Relaxed structures: Fm-3m LiCl(100) on P42/nmc ZrO2(001)

5 cells of LiCl(100) on 5 of ZrO2(001), with [03-1] along [120]; the film is strained by +0.1% and +0.1% in the plane and +0.2% along its normal. The learned potential PET-MAD placed the film on the substrate, for up to three pairs of terminations. DFT then relaxed up to 6 Å on each side of the interface, with the rest of the substrate held and the rest of the film rigid, and the same atoms of each slab alone.

The interface (40 Cl, 40 Li, 70 O and 35 Zr atoms), relaxed in r2SCAN+rVV10:
185
Lattice="3.5958 7.1917 0 -7.1917 3.5958 0 0 0 51.2" pbc="T T F"
O -5.412 3.603 6.552
O -1.817 3.603 6.552
O 1.779 3.603 6.552
O -1.817 7.199 6.552
O 1.779 7.199 6.552
Zr -1.815 1.804 7.5
Zr -5.41 5.4 7.5
Zr -1.815 5.4 7.5
Zr 1.781 5.4 7.5
Zr -1.815 8.995 7.5
O -3.612 1.808 8.437
O -0.016 1.808 8.437
O -3.612 5.404 8.437
O -0.016 5.404 8.437
O -3.612 9 8.437
O -5.41 3.605 9.169
O -1.815 3.605 9.169
O 1.781 3.605 9.169
O -1.815 7.201 9.169
O 1.781 7.201 9.169
Zr -3.615 3.597 10.14
Zr -0.019 3.597 10.14
Zr -3.615 7.193 10.14
Zr -0.019 7.193 10.14
Zr 3.577 7.193 10.14
O -0.006 1.799 11.145
O -3.602 5.395 11.145
O -0.006 5.395 11.145
O -3.602 8.991 11.145
O -0.006 8.991 11.145
O -5.395 3.596 11.75
O -1.799 3.596 11.75
O 1.796 3.596 11.75
O -1.8 7.192 11.75
O 1.796 7.192 11.75
Zr -1.798 1.798 12.759
Zr -5.394 5.394 12.759
Zr -1.798 5.394 12.759
Zr 1.798 5.394 12.759
Zr -1.798 8.99 12.759
O -3.596 1.798 13.8
O 0 1.798 13.8
O -3.596 5.394 13.8
O 0 5.394 13.8
O -3.596 8.99 13.8
O -5.394 3.596 14.319
O -1.798 3.596 14.319
O 1.798 3.596 14.319
O -1.798 7.192 14.319
O 1.798 7.192 14.319
Zr 0 0 15.36
Zr -3.596 3.596 15.36
Zr 0 3.596 15.36
Zr -3.596 7.192 15.36
Zr 0 7.192 15.36
O -3.596 1.798 16.401
O 0 1.798 16.401
O -3.596 5.394 16.401
O 0 5.394 16.401
O -3.596 8.99 16.401
O -5.394 3.596 16.919
O -1.798 3.596 16.919
O 1.798 3.596 16.919
O -1.798 7.192 16.919
O 1.798 7.192 16.919
Zr -1.798 1.798 17.96
Zr -5.394 5.394 17.96
Zr -1.798 5.394 17.96
Zr 1.798 5.394 17.96
Zr -1.798 8.99 17.96
O 0.004 1.811 18.977
O -3.598 5.372 18.97
O 0.001 5.399 18.962
O -3.596 8.987 18.989
O -0.005 8.987 18.965
O -1.792 3.589 19.525
O -5.409 3.577 19.635
O 1.792 3.598 19.553
O -1.819 7.192 19.607
O 1.8 7.202 19.564
Zr -3.557 3.581 20.545
Zr 0.001 3.584 20.568
Zr -3.63 7.214 20.596
Zr 0.009 7.235 20.564
Zr -3.616 10.741 20.618
O -3.6 1.818 21.522
O -3.716 5.377 21.549
O -0.087 5.427 21.516
O -0.026 1.77 21.565
O -3.774 8.973 21.581
O -1.844 3.607 22.165
O 1.676 3.585 22.233
O 1.717 7.211 22.28
O -1.939 7.269 22.387
O -5.58 3.493 22.524
Zr -1.833 1.84 23.169
Zr -5.464 5.39 23.214
Zr -1.935 5.386 23.155
Zr 1.596 5.389 23.171
Zr -1.933 8.931 23.523
O -3.552 1.82 24.112
O -3.676 5.314 24.134
O -0.194 5.33 24.106
O -0.044 2.039 24.204
O -3.918 8.963 24.261
Li 0.042 2.684 26.142
Cl -1.768 8.176 26.153
Li -4.182 8.782 26.286
Cl -2.346 3.386 26.66
Cl -0.137 0.379 26.827
Cl -4.746 6.346 26.759
Cl 0.596 5.654 26.916
Li -1.808 5.764 26.927
Li 0.871 8.033 26.922
Li -4.797 4.008 27.003
Li -0.214 0.519 29.322
Cl -4.852 3.728 29.333
Li 0.585 5.49 29.323
Cl -2.046 5.951 29.295
Li -4.623 6.385 29.285
Cl 0.805 8.118 29.333
Cl 0.112 3.027 29.411
Li -2.303 3.395 29.364
Cl -4.118 8.798 29.397
Li -1.705 8.431 29.525
Cl -0.217 0.529 31.906
Li 0.143 3.046 31.906
Cl -2.374 3.406 31.906
Li -4.891 3.765 31.906
Cl 0.502 5.563 31.906
Li -2.015 5.923 31.906
Cl -4.532 6.282 31.906
Li 0.862 8.081 31.906
Cl -1.655 8.44 31.906
Li -4.172 8.8 31.906
Li -0.217 0.529 34.451
Cl 0.143 3.046 34.451
Li -2.374 3.406 34.451
Cl -4.891 3.765 34.451
Li 0.502 5.563 34.451
Cl -2.015 5.923 34.451
Li -4.532 6.282 34.451
Cl 0.862 8.081 34.451
Li -1.655 8.44 34.451
Cl -4.172 8.8 34.451
Cl -0.217 0.529 36.997
Li 0.143 3.046 36.997
Cl -2.374 3.406 36.997
Li -4.891 3.765 36.997
Cl 0.502 5.563 36.997
Li -2.015 5.923 36.997
Cl -4.532 6.282 36.997
Li 0.862 8.081 36.997
Cl -1.655 8.44 36.997
Li -4.172 8.8 36.997
Li -0.217 0.529 39.543
Cl 0.143 3.046 39.543
Li -2.374 3.406 39.543
Cl -4.891 3.765 39.543
Li 0.502 5.563 39.543
Cl -2.015 5.923 39.543
Li -4.532 6.282 39.543
Cl 0.862 8.081 39.543
Li -1.655 8.44 39.543
Cl -4.172 8.8 39.543
Cl -0.217 0.527 42.06
Li 0.153 3.052 42.126
Cl -2.375 3.404 42.06
Li -4.881 3.771 42.126
Cl 0.502 5.561 42.06
Li -2.005 5.929 42.126
Cl -4.532 6.28 42.06
Li 0.872 8.086 42.126
Cl -1.656 8.438 42.06
Li -4.162 8.805 42.126
Li -0.213 0.532 44.49
Li -2.371 3.409 44.49
Li 0.506 5.567 44.49
Li -4.528 6.286 44.49
Li -1.652 8.443 44.49
Cl 0.145 3.045 44.666
Cl -4.889 3.764 44.666
Cl -2.012 5.922 44.666
Cl 0.864 8.079 44.666
Cl -4.17 8.798 44.666

The strained slab of Fm-3m LiCl(100) alone (40 Cl and 40 Li atoms), relaxed in r2SCAN+rVV10:
80
Lattice="3.5958 7.1917 0 -7.1917 3.5958 0 0 0 32" pbc="T T F"
Cl -0.228 0.523 7.061
Cl -2.388 3.4 7.062
Cl 0.492 5.557 7.063
Cl -4.543 6.274 7.061
Cl -1.666 8.431 7.062
Li 0.128 3.04 7.244
Li -4.89 3.773 7.242
Li -2.031 5.921 7.245
Li 0.835 8.075 7.244
Li -4.184 8.805 7.24
Li -0.226 0.528 9.579
Li -2.381 3.406 9.591
Li 0.497 5.561 9.588
Li -4.536 6.278 9.594
Li -1.663 8.44 9.589
Cl 0.129 3.039 9.661
Cl -4.903 3.761 9.662
Cl -2.027 5.917 9.662
Cl 0.85 8.075 9.659
Cl -4.184 8.795 9.663
Cl -0.229 0.524 12.179
Li 0.13 3.042 12.179
Cl -2.387 3.401 12.179
Li -4.904 3.761 12.179
Cl 0.49 5.559 12.179
Li -2.027 5.918 12.179
Cl -4.545 6.278 12.179
Li 0.849 8.076 12.179
Cl -1.668 8.435 12.179
Li -4.185 8.795 12.179
Li -0.229 0.524 14.725
Cl 0.13 3.042 14.725
Li -2.387 3.401 14.725
Cl -4.904 3.761 14.725
Li 0.49 5.559 14.725
Cl -2.027 5.918 14.725
Li -4.545 6.278 14.725
Cl 0.849 8.076 14.725
Li -1.668 8.435 14.725
Cl -4.185 8.795 14.725
Cl -0.229 0.524 17.27
Li 0.13 3.042 17.27
Cl -2.387 3.401 17.27
Li -4.904 3.761 17.27
Cl 0.49 5.559 17.27
Li -2.027 5.918 17.27
Cl -4.545 6.278 17.27
Li 0.849 8.076 17.27
Cl -1.668 8.435 17.27
Li -4.185 8.795 17.27
Li -0.229 0.524 19.816
Cl 0.13 3.042 19.816
Li -2.387 3.401 19.816
Cl -4.904 3.761 19.816
Li 0.49 5.559 19.816
Cl -2.027 5.918 19.816
Li -4.545 6.278 19.816
Cl 0.849 8.076 19.816
Li -1.668 8.435 19.816
Cl -4.185 8.795 19.816
Cl -0.23 0.522 22.334
Cl -2.388 3.399 22.334
Cl 0.489 5.556 22.334
Cl -4.545 6.276 22.334
Cl -1.668 8.433 22.334
Li 0.14 3.047 22.399
Li -4.894 3.766 22.399
Li -2.017 5.924 22.399
Li 0.859 8.081 22.399
Li -4.175 8.8 22.399
Li -0.226 0.528 24.764
Li -2.383 3.404 24.764
Li 0.493 5.562 24.764
Li -4.541 6.281 24.764
Li -1.664 8.438 24.764
Cl 0.133 3.04 24.939
Cl -4.902 3.759 24.939
Cl -2.025 5.917 24.939
Cl 0.852 8.074 24.939
Cl -4.182 8.793 24.939
